Relaxed crystal structures

Ni2O3 (C2/m), relaxed in r2SCAN+U:
{"group": "C2/m", "cell": {"a": 4.772, "b": 8.691, "c": 4.808, "beta": 106.45}, "sites": [["Ni", "4h", 0, 0.3489, 0.5], ["Ni", "4g", 0, 0.1592, 0], ["O", "4i", 0.2197, 0, 0.2308], ["O", "8j", 0.2461, 0.3053, 0.2361]]}

Ni3AsO6 (P1), relaxed in r2SCAN+U:
{"group": "P1", "cell": {"a": 5.419, "b": 5.303, "c": 5.335, "alpha": 55.01, "beta": 53.95, "gamma": 55.48}, "sites": [["Ni", "1a", 0.158, 0.158, 0.158], ["Ni", "1a", 0.3606, 0.3561, 0.356], ["Ni", "1a", 0.6481, 0.6483, 0.6436], ["As", "1a", 0.8447, 0.8415, 0.8504], ["O", "1a", 0.591, 0.945, 0.2139], ["O", "1a", 0.2157, 0.5741, 0.9402], ["O", "1a", 0.9517, 0.2147, 0.5703], ["O", "1a", 0.7627, 0.4659, 0.0396], ["O", "1a", 0.4608, 0.0514, 0.7659], ["O", "1a", 0.0517, 0.7716, 0.4508]]}

Ni2O3 (Pbcn), relaxed in r2SCAN+U:
{"group": "Pbcn", "cell": {"a": 6.991, "b": 4.99, "c": 5.074}, "sites": [["Ni", "8d", 0.1048, 0.249, 0.0326], ["O", "4c", 0, 0.5561, 0.25], ["O", "8d", 0.1526, 0.1119, 0.3912]]}
